Relaxed structures from a DFT study of Ru(Me-amd) adsorbed on Ru/Si-terminated CsCl-type RuSi(110)

They can include metastable forms and reference structures, such as a clean host or a free molecule. Learned potentials proposed many of the starting structures, and made any amorphous part.

A slab (C4H9N2Ru33Si32), relaxed in rev-vdW-DF2 with the first 32 atoms held:
80
Lattice="10.1525 0 0 -3.3842 9.5719 0 0 0 25" pbc="T T F"
Ru 0.846 1.196 6
Si 3.384 1.196 6
Ru 5.922 1.196 6
Si 8.46 1.196 6
Si 0 3.59 6
Ru 2.538 3.59 6
Si 5.076 3.59 6
Ru 7.614 3.59 6
Ru -0.846 5.982 6
Si 1.692 5.982 6
Ru 4.23 5.982 6
Si 6.768 5.982 6
Si -1.692 8.375 6
Ru 0.846 8.375 6
Si 3.384 8.375 6
Ru 5.922 8.375 6
Si 0 0 8.072
Ru 2.538 0 8.072
Si 5.076 0 8.072
Ru 7.614 0 8.072
Ru -0.846 2.393 8.072
Si 1.692 2.393 8.072
Ru 4.23 2.393 8.072
Si 6.768 2.393 8.072
Si -1.692 4.786 8.072
Ru 0.846 4.786 8.072
Si 3.384 4.786 8.072
Ru 5.922 4.786 8.072
Ru -2.538 7.179 8.072
Si 0 7.179 8.072
Ru 2.538 7.179 8.072
Si 5.076 7.179 8.072
Ru 0.8 1.21 10.143
Ru 5.96 1.169 10.11
Ru 2.533 3.572 10.084
Ru 7.624 3.575 10.105
Ru -0.856 5.98 10.072
Si 1.696 5.988 10.146
Ru 4.229 5.978 10.073
Ru 0.867 8.372 10.067
Ru 5.892 8.396 10.114
Si 3.386 1.175 10.216
Si 8.458 1.205 10.248
Si -0.01 3.592 10.22
Si 5.071 3.589 10.178
Si 6.758 5.979 10.166
Si -1.682 8.365 10.185
Si 3.387 8.367 10.197
Ru 4.263 2.396 12.125
Ru 5.891 4.809 12.121
Ru 0.857 4.863 12.101
Ru 7.602 7.133 12.111
Ru 2.535 7.153 12.106
Ru 7.621 0.014 12.245
Si 6.722 2.438 12.233
Si 1.837 2.638 12.236
Si 8.455 4.79 12.216
Si 5.073 7.176 12.236
Ru -0.814 9.492 12.151
Si 1.653 9.559 12.214
Ru 9.156 2.441 12.286
Si 3.405 4.809 12.331
Si 0.003 7.209 12.29
Si 6.746 9.43 12.27
Ru 0.939 1.304 13.766
N 7.771 0.165 14.382
N 9.187 2.069 14.423
H 2.957 8.208 14.521
H -0.252 4.032 14.681
C 8.501 1.028 15.051
C 3.726 8.673 15.149
C -0.837 3.299 15.245
H 8.316 3.724 15.446
H 4.446 7.883 15.429
H 3.239 9.06 16.057
H -0.32 3.124 16.201
C 8.645 0.906 16.553
H 9.581 1.356 16.898
H 5.263 9.427 16.86
H 7.813 1.409 17.076

A slab (C4H9N2Ru33Si32), relaxed in rev-vdW-DF2 with the first 32 atoms held:
80
Lattice="10.1525 0 0 -3.3842 9.5719 0 0 0 25" pbc="T T F"
Ru 0.846 1.196 6
Si 3.384 1.196 6
Ru 5.922 1.196 6
Si 8.46 1.196 6
Si 0 3.59 6
Ru 2.538 3.59 6
Si 5.076 3.59 6
Ru 7.614 3.59 6
Ru -0.846 5.982 6
Si 1.692 5.982 6
Ru 4.23 5.982 6
Si 6.768 5.982 6
Si -1.692 8.375 6
Ru 0.846 8.375 6
Si 3.384 8.375 6
Ru 5.922 8.375 6
Si 0 0 8.072
Ru 2.538 0 8.072
Si 5.076 0 8.072
Ru 7.614 0 8.072
Ru -0.846 2.393 8.072
Si 1.692 2.393 8.072
Ru 4.23 2.393 8.072
Si 6.768 2.393 8.072
Si -1.692 4.786 8.072
Ru 0.846 4.786 8.072
Si 3.384 4.786 8.072
Ru 5.922 4.786 8.072
Ru -2.538 7.179 8.072
Si 0 7.179 8.072
Ru 2.538 7.179 8.072
Si 5.076 7.179 8.072
Ru 0.799 1.211 10.143
Ru 5.96 1.169 10.11
Ru 2.534 3.573 10.084
Ru 7.624 3.576 10.105
Ru -0.855 5.98 10.072
Si 1.696 5.988 10.147
Ru 4.229 5.979 10.073
Ru 0.867 8.372 10.066
Ru 5.892 8.396 10.116
Si 3.386 1.175 10.214
Si 8.459 1.205 10.249
Si -0.01 3.592 10.221
Si 5.071 3.59 10.178
Si 6.758 5.98 10.166
Si -1.682 8.365 10.187
Si 3.387 8.368 10.198
Ru 4.262 2.396 12.124
Ru 5.889 4.811 12.121
Ru 0.858 4.862 12.101
Ru 7.603 7.131 12.112
Ru 2.534 7.153 12.107
Ru -0.812 9.495 12.149
Ru 7.62 0.016 12.246
Si 6.721 2.44 12.232
Si 1.836 2.631 12.236
Si 8.454 4.791 12.215
Si 5.072 7.178 12.24
Si 1.654 9.56 12.213
Ru 9.154 2.443 12.287
Si 3.404 4.809 12.331
Si 0.001 7.209 12.288
Si 6.746 9.427 12.273
Ru 0.93 1.304 13.766
N 7.76 0.181 14.384
N 9.181 2.08 14.424
H 2.946 8.223 14.519
H -0.251 4.042 14.67
C 8.484 1.048 15.054
C -0.829 3.311 15.244
C 3.702 8.699 15.155
H 8.328 3.739 15.461
H 4.417 7.914 15.461
H 3.196 9.099 16.046
H -0.297 3.136 16.191
C 8.606 0.943 16.559
H 9.542 1.387 16.912
H 5.209 9.468 16.879
H 7.773 1.461 17.063

A slab (C4H9N2Ru33Si32), relaxed in rev-vdW-DF2 with the first 32 atoms held:
80
Lattice="10.1525 0 0 -3.3842 9.5719 0 0 0 25" pbc="T T F"
Ru 0.846 1.196 6
Si 3.384 1.196 6
Ru 5.922 1.196 6
Si 8.46 1.196 6
Si 0 3.59 6
Ru 2.538 3.59 6
Si 5.076 3.59 6
Ru 7.614 3.59 6
Ru -0.846 5.982 6
Si 1.692 5.982 6
Ru 4.23 5.982 6
Si 6.768 5.982 6
Si -1.692 8.375 6
Ru 0.846 8.375 6
Si 3.384 8.375 6
Ru 5.922 8.375 6
Si 0 0 8.072
Ru 2.538 0 8.072
Si 5.076 0 8.072
Ru 7.614 0 8.072
Ru -0.846 2.393 8.072
Si 1.692 2.393 8.072
Ru 4.23 2.393 8.072
Si 6.768 2.393 8.072
Si -1.692 4.786 8.072
Ru 0.846 4.786 8.072
Si 3.384 4.786 8.072
Ru 5.922 4.786 8.072
Ru -2.538 7.179 8.072
Si 0 7.179 8.072
Ru 2.538 7.179 8.072
Si 5.076 7.179 8.072
Ru 0.844 1.198 10.085
Ru 5.923 1.197 10.08
Ru 2.549 3.586 10.102
Ru 7.614 3.59 10.095
Ru -0.846 5.982 10.08
Ru 4.203 6.002 10.121
Ru 0.856 8.368 10.089
Ru 5.93 8.366 10.103
Si 3.38 1.189 10.168
Si 8.46 1.197 10.175
Si -0.001 3.59 10.175
Si 5.088 3.588 10.192
Si 1.686 5.988 10.198
Si 6.774 5.973 10.192
Si -1.687 8.382 10.169
Si 3.378 8.38 10.198
Ru 2.527 0.008 12.118
Ru 7.618 0.024 12.121
Ru 4.248 2.327 12.123
Ru -0.842 2.39 12.121
Ru 0.825 4.774 12.121
Ru 5.932 4.779 12.136
Ru -2.47 7.184 12.124
Ru 2.507 7.202 12.222
Si 0.017 0.022 12.293
Si 1.677 2.37 12.293
Si 6.776 2.427 12.256
Si 3.332 4.583 12.264
Si 8.43 4.767 12.257
Si 0.043 7.201 12.266
Si 5.249 7.295 12.264
Si 1.685 9.524 12.266
Ru 3.981 6.157 13.882
H 4.298 2.771 14.771
H 7.282 6.995 14.765
H 2.662 3.224 15.316
H 6.302 8.378 15.317
N 5.31 6.555 15.447
C 3.731 3.37 15.522
N 4.041 4.777 15.45
C 6.528 7.322 15.519
H 6.866 3.914 15.657
C 5.231 5.271 15.826
C 6.332 4.472 16.446
H 3.953 2.964 16.524
H 6.986 7.25 16.52
H 7.059 5.114 16.957
H 5.934 3.739 17.16

A slab (C4H9N2Ru33Si32), relaxed in rev-vdW-DF2 with the first 32 atoms held:
80
Lattice="10.1525 0 0 -3.3842 9.5719 0 0 0 25" pbc="T T F"
Ru 0.846 1.196 6
Si 3.384 1.196 6
Ru 5.922 1.196 6
Si 8.46 1.196 6
Si 0 3.59 6
Ru 2.538 3.59 6
Si 5.076 3.59 6
Ru 7.614 3.59 6
Ru -0.846 5.982 6
Si 1.692 5.982 6
Ru 4.23 5.982 6
Si 6.768 5.982 6
Si -1.692 8.375 6
Ru 0.846 8.375 6
Si 3.384 8.375 6
Ru 5.922 8.375 6
Si 0 0 8.072
Ru 2.538 0 8.072
Si 5.076 0 8.072
Ru 7.614 0 8.072
Ru -0.846 2.393 8.072
Si 1.692 2.393 8.072
Ru 4.23 2.393 8.072
Si 6.768 2.393 8.072
Si -1.692 4.786 8.072
Ru 0.846 4.786 8.072
Si 3.384 4.786 8.072
Ru 5.922 4.786 8.072
Ru -2.538 7.179 8.072
Si 0 7.179 8.072
Ru 2.538 7.179 8.072
Si 5.076 7.179 8.072
Ru 0.839 1.203 10.083
Ru 5.939 1.2 10.06
Ru 2.492 3.599 10.125
Ru 7.627 3.6 10.091
Ru -0.785 5.943 10.127
Ru 4.201 5.969 10.11
Ru 0.82 8.386 10.062
Ru 5.93 8.356 10.097
Si 3.385 1.181 10.152
Si 8.47 1.203 10.159
Si 0.013 3.599 10.223
Si 5.112 3.602 10.191
Si 1.694 6.003 10.248
Si 6.76 5.991 10.211
Si -1.688 8.39 10.164
Si 3.404 8.396 10.156
Ru 2.512 0.032 12.124
Ru 7.644 0.038 12.106
Ru 4.269 2.292 12.091
Ru 9.304 2.387 12.123
Ru -2.448 7.201 12.117
Ru 2.496 7.338 12.132
Si 6.77 2.435 12.245
Si 3.367 4.455 12.214
Ru 5.943 4.803 12.153
Si 8.435 4.799 12.192
Si 0.054 7.25 12.243
Si 0.013 0.013 12.319
Si 1.678 2.351 12.257
Ru 0.882 4.806 12.336
Si 1.673 9.559 12.297
Si 5.331 7.385 12.461
Ru 3.807 6.059 13.659
H -0.314 3.048 14.418
N 0.833 4.805 14.54
H -1.222 4.436 15.044
C -0.233 3.941 15.063
N 2.644 6.145 15.276
C 1.44 5.558 15.463
H 4.214 7.309 16.011
H -0.024 3.582 16.083
C 3.194 7.027 16.307
H 2.613 7.961 16.401
H -0.31 5.635 16.747
C 0.769 5.8 16.801
H 0.932 6.837 17.118
H 3.254 6.535 17.292
H 1.181 5.147 17.589

A slab (C4H9N2Ru33Si32), relaxed in rev-vdW-DF2 with the first 32 atoms held:
80
Lattice="10.1525 0 0 -3.3842 9.5719 0 0 0 25" pbc="T T F"
Ru 0.846 1.196 6
Si 3.384 1.196 6
Ru 5.922 1.196 6
Si 8.46 1.196 6
Si 0 3.59 6
Ru 2.538 3.59 6
Si 5.076 3.59 6
Ru 7.614 3.59 6
Ru -0.846 5.982 6
Si 1.692 5.982 6
Ru 4.23 5.982 6
Si 6.768 5.982 6
Si -1.692 8.375 6
Ru 0.846 8.375 6
Si 3.384 8.375 6
Ru 5.922 8.375 6
Si 0 0 8.072
Ru 2.538 0 8.072
Si 5.076 0 8.072
Ru 7.614 0 8.072
Ru -0.846 2.393 8.072
Si 1.692 2.393 8.072
Ru 4.23 2.393 8.072
Si 6.768 2.393 8.072
Si -1.692 4.786 8.072
Ru 0.846 4.786 8.072
Si 3.384 4.786 8.072
Ru 5.922 4.786 8.072
Ru -2.538 7.179 8.072
Si 0 7.179 8.072
Ru 2.538 7.179 8.072
Si 5.076 7.179 8.072
Ru 0.839 1.206 10.103
Ru 5.913 1.204 10.088
Ru 2.566 3.571 10.121
Ru 7.615 3.59 10.08
Ru -0.846 5.983 10.094
Ru 4.219 5.987 10.103
Ru 0.846 8.375 10.08
Ru 5.925 8.374 10.085
Si 3.391 1.193 10.199
Si 8.454 1.19 10.169
Si -0.006 3.599 10.192
Si 5.083 3.584 10.198
Si 1.68 5.984 10.192
Si 6.769 5.982 10.175
Si -1.691 8.375 10.175
Si 3.388 8.383 10.169
Ru 9.239 2.387 12.123
Ru 0.834 4.793 12.135
Ru 5.944 4.797 12.121
Ru 2.52 7.242 12.124
Ru 7.61 7.182 12.121
Ru -0.849 9.548 12.121
Ru 4.241 9.564 12.118
Ru 4.262 2.37 12.222
Si 5.083 0.047 12.266
Si 1.521 2.279 12.264
Si 6.726 2.371 12.267
Si -1.664 4.805 12.256
Si 3.434 4.982 12.26
Si -0.009 7.145 12.257
Si 5.091 7.201 12.291
Si 6.752 9.55 12.292
Ru 2.783 3.415 13.885
H 2.451 6.809 14.729
H -0.52 2.587 14.753
H 0.453 1.201 15.313
H 4.079 6.364 15.304
N 1.448 3.024 15.445
N 2.697 4.814 15.439
C 0.228 2.257 15.512
C 3.007 6.221 15.497
H -0.288 5.438 15.626
C 1.512 4.312 15.815
C 0.388 5.088 16.425
H -0.238 2.334 16.509
H 2.773 6.643 16.489
H 0.754 5.969 16.966
H -0.2 4.463 17.109
